Relaxed structures from a DFT study of H2O2 adsorbed on Si(111), with one H on each top Si atom

They can include metastable forms and reference structures, such as a clean host or a free molecule. Learned potentials proposed many of the starting structures, and made any amorphous part.

A slab (H20O2Si54), relaxed in r2SCAN+rVV10 with the first 27 atoms held:
76
Lattice="11.531 0 0 -5.7655 9.9862 0 0 0 27" pbc="T T F"
H 1.922 1.11 5
H 5.766 1.11 5
H 9.609 1.11 5
H 0 4.438 5
H 3.844 4.438 5
H 7.687 4.438 5
H -1.922 7.767 5
H 1.922 7.767 5
H 5.766 7.767 5
Si 1.922 1.11 6.496
Si 5.766 1.11 6.496
Si 9.609 1.11 6.496
Si 0 4.438 6.496
Si 3.844 4.438 6.496
Si 7.687 4.438 6.496
Si -1.922 7.767 6.496
Si 1.922 7.767 6.496
Si 5.766 7.767 6.496
Si 0 0 7.28
Si 3.844 0 7.28
Si 7.687 0 7.28
Si -1.922 3.329 7.28
Si 1.922 3.329 7.28
Si 5.766 3.329 7.28
Si -3.844 6.657 7.28
Si 0 6.657 7.28
Si 3.844 6.657 7.28
Si -0.001 0.002 9.63
Si 3.846 0.004 9.63
Si 7.688 0 9.629
Si -1.92 3.326 9.63
Si 1.924 3.327 9.634
Si 5.763 3.326 9.63
Si -3.845 6.658 9.619
Si 0.004 6.657 9.63
Si 3.841 6.656 9.63
Si 0.003 2.219 10.427
Si 3.844 2.219 10.433
Si 7.688 2.218 10.416
Si -1.924 5.549 10.398
Si 1.923 5.544 10.429
Si 5.768 5.548 10.403
Si -3.842 8.875 10.402
Si 0.001 8.876 10.416
Si 3.844 8.876 10.418
Si 5.768 5.549 12.747
Si -1.928 5.552 12.741
Si -3.843 8.873 12.747
Si 0.003 2.215 12.786
Si 3.846 2.224 12.793
Si 7.687 2.22 12.768
Si 1.933 5.544 12.787
Si 0.002 8.877 12.767
Si 3.846 8.874 12.77
Si 1.927 1.093 13.534
Si 5.77 1.107 13.537
Si 9.607 1.107 13.533
Si -0.014 4.447 13.513
Si 3.865 4.446 13.549
Si 7.688 4.443 13.517
Si -1.923 7.766 13.516
Si 1.923 7.768 13.534
Si 5.773 7.763 13.519
H 1.922 0.995 15.025
H 5.782 1.099 15.033
H 9.603 1.105 15.03
H -0.114 4.495 15.008
H 3.934 4.496 15.035
H 7.694 4.455 15.013
H -1.93 7.755 15.012
H 1.919 7.772 15.031
H 5.782 7.759 15.015
O 1.992 3.225 16.109
H 1.222 4.938 16.253
H 1.438 2.639 16.643
O 1.851 4.474 16.83

A slab (H20O2Si54), relaxed in r2SCAN+rVV10 with the first 27 atoms held:
76
Lattice="11.531 0 0 -5.7655 9.9862 0 0 0 27" pbc="T T F"
H 1.922 1.11 5
H 5.766 1.11 5
H 9.609 1.11 5
H 0 4.438 5
H 3.844 4.438 5
H 7.687 4.438 5
H -1.922 7.767 5
H 1.922 7.767 5
H 5.766 7.767 5
Si 1.922 1.11 6.496
Si 5.766 1.11 6.496
Si 9.609 1.11 6.496
Si 0 4.438 6.496
Si 3.844 4.438 6.496
Si 7.687 4.438 6.496
Si -1.922 7.767 6.496
Si 1.922 7.767 6.496
Si 5.766 7.767 6.496
Si 0 0 7.28
Si 3.844 0 7.28
Si 7.687 0 7.28
Si -1.922 3.329 7.28
Si 1.922 3.329 7.28
Si 5.766 3.329 7.28
Si -3.844 6.657 7.28
Si 0 6.657 7.28
Si 3.844 6.657 7.28
Si -0.001 0.001 9.629
Si 7.688 0.001 9.629
Si -1.921 3.329 9.629
Si 1.921 3.331 9.629
Si 5.767 3.331 9.63
Si 0.001 6.655 9.631
Si 3.842 6.656 9.633
Si 7.686 6.654 9.631
Si -1.92 9.984 9.622
Si 0 2.219 10.416
Si 3.844 2.215 10.4
Si 7.689 2.219 10.417
Si -1.922 5.547 10.419
Si 1.923 5.548 10.429
Si 5.763 5.548 10.428
Si -3.841 8.877 10.405
Si 0.001 8.876 10.41
Si 3.844 8.876 10.417
Si 3.846 2.211 12.744
Si 0.002 2.221 12.768
Si 7.688 2.22 12.769
Si -1.92 5.549 12.771
Si 5.766 5.547 12.787
Si 1.92 5.55 12.787
Si -3.833 8.882 12.751
Si 0.001 8.877 12.758
Si 3.841 8.879 12.77
Si 1.927 1.11 13.522
Si 5.765 1.108 13.523
Si 9.612 1.111 13.531
Si -0.001 4.436 13.54
Si 3.841 4.419 13.52
Si 7.692 4.436 13.538
Si -1.919 7.769 13.528
Si 1.917 7.773 13.538
Si 5.779 7.78 13.515
H 1.938 1.107 15.017
H 5.754 1.112 15.018
H 9.612 1.108 15.027
H 3.829 4.321 15.013
H -0.007 4.431 15.034
H 7.692 4.431 15.034
H -1.923 7.778 15.023
H 1.884 7.809 15.031
H 5.834 7.82 15.011
H 4.187 7.439 15.959
H 4.94 5.187 16.263
O 3.766 6.653 16.339
O 4.933 5.961 16.849

A slab (H20O2Si54), relaxed in r2SCAN+rVV10 with the first 27 atoms held:
76
Lattice="11.531 0 0 -5.7655 9.9862 0 0 0 27" pbc="T T F"
H 1.922 1.11 5
H 5.766 1.11 5
H 9.609 1.11 5
H 0 4.438 5
H 3.844 4.438 5
H 7.687 4.438 5
H -1.922 7.767 5
H 1.922 7.767 5
H 5.766 7.767 5
Si 1.922 1.11 6.496
Si 5.766 1.11 6.496
Si 9.609 1.11 6.496
Si 0 4.438 6.496
Si 3.844 4.438 6.496
Si 7.687 4.438 6.496
Si -1.922 7.767 6.496
Si 1.922 7.767 6.496
Si 5.766 7.767 6.496
Si 0 0 7.28
Si 3.844 0 7.28
Si 7.687 0 7.28
Si -1.922 3.329 7.28
Si 1.922 3.329 7.28
Si 5.766 3.329 7.28
Si -3.844 6.657 7.28
Si 0 6.657 7.28
Si 3.844 6.657 7.28
Si 0 0.001 9.628
Si 3.846 0 9.627
Si 7.685 0 9.627
Si -1.922 3.328 9.628
Si 1.922 3.328 9.628
Si 5.766 3.333 9.632
Si 0 6.658 9.627
Si 3.849 6.654 9.632
Si 7.684 6.653 9.632
Si 0 2.219 10.415
Si 3.845 2.219 10.413
Si 7.687 2.218 10.413
Si -1.92 5.548 10.412
Si 1.923 5.548 10.411
Si 5.767 5.547 10.445
Si -3.841 8.876 10.407
Si 0 8.875 10.418
Si 3.843 8.876 10.408
Si 0 2.219 12.767
Si 3.845 2.218 12.763
Si 7.688 2.219 12.762
Si -1.923 5.543 12.761
Si 1.921 5.545 12.76
Si 5.77 5.539 12.812
Si -3.838 8.88 12.754
Si -0.001 8.877 12.771
Si 3.838 8.881 12.757
Si 1.924 1.109 13.524
Si 5.767 1.111 13.53
Si 9.608 1.11 13.526
Si 0 4.439 13.526
Si 3.832 4.431 13.538
Si 7.704 4.427 13.548
Si -1.924 7.761 13.525
Si 1.923 7.763 13.525
Si 5.766 7.78 13.511
H 1.925 1.1 15.02
H 5.767 1.114 15.025
H 9.608 1.102 15.021
H 0.002 4.442 15.021
H 3.772 4.398 15.03
H 7.758 4.401 15.037
H -1.937 7.762 15.022
H 1.932 7.761 15.022
H 5.756 7.867 15.009
H 6.807 6.991 16.284
O 5.745 5.44 16.357
O 6.817 6.246 16.907
H 5.038 5.618 16.993

A slab (H20O2Si54), relaxed in r2SCAN+rVV10 with the first 27 atoms held:
76
Lattice="11.531 0 0 -5.7655 9.9862 0 0 0 27" pbc="T T F"
H 1.922 1.11 5
H 5.766 1.11 5
H 9.609 1.11 5
H 0 4.438 5
H 3.844 4.438 5
H 7.687 4.438 5
H -1.922 7.767 5
H 1.922 7.767 5
H 5.766 7.767 5
Si 1.922 1.11 6.496
Si 5.766 1.11 6.496
Si 9.609 1.11 6.496
Si 0 4.438 6.496
Si 3.844 4.438 6.496
Si 7.687 4.438 6.496
Si -1.922 7.767 6.496
Si 1.922 7.767 6.496
Si 5.766 7.767 6.496
Si 0 0 7.28
Si 3.844 0 7.28
Si 7.687 0 7.28
Si -1.922 3.329 7.28
Si 1.922 3.329 7.28
Si 5.766 3.329 7.28
Si -3.844 6.657 7.28
Si 0 6.657 7.28
Si 3.844 6.657 7.28
Si 7.636 0.027 9.581
Si -1.91 3.33 9.629
Si 1.933 3.324 9.63
Si 5.761 3.365 9.648
Si 0.005 6.645 9.629
Si -3.837 6.653 9.648
Si 3.852 6.651 9.631
Si -5.757 9.982 9.629
Si -1.951 9.975 9.645
Si 3.791 8.906 10.275
Si 0.013 2.213 10.414
Si 3.855 2.214 10.423
Si 7.687 2.227 10.382
Si -1.912 5.542 10.44
Si 1.933 5.541 10.419
Si -0.009 8.87 10.387
Si 5.778 5.584 10.506
Si -3.865 8.85 10.493
Si 3.751 8.916 12.575
Si 7.723 2.173 12.715
Si 0.058 8.858 12.722
Si 0.053 2.196 12.766
Si 3.88 2.204 12.775
Si -1.891 5.524 12.798
Si 1.966 5.515 12.771
H 5.035 8.179 12.796
Si 5.828 5.522 12.897
Si -3.783 8.84 12.876
Si 5.81 1.079 13.507
Si 9.648 1.082 13.47
Si 0.039 4.414 13.535
Si 1.962 7.743 13.492
Si -1.812 7.757 13.544
Si 1.97 1.094 13.562
Si 7.75 4.337 13.552
Si 3.879 4.41 13.573
Si 6.348 7.447 14.202
H 9.612 0.994 14.967
H 5.833 1.071 15.003
H 7.796 4.172 15.031
H 0.047 4.405 15.031
H -1.68 7.803 15.029
H 2.011 7.824 14.984
H 4.701 8.838 15.001
H 1.955 1.158 15.056
H 3.809 4.38 15.066
O 7.373 6.745 15.303
O 5.31 8.15 15.279
H 7.367 7.157 16.172
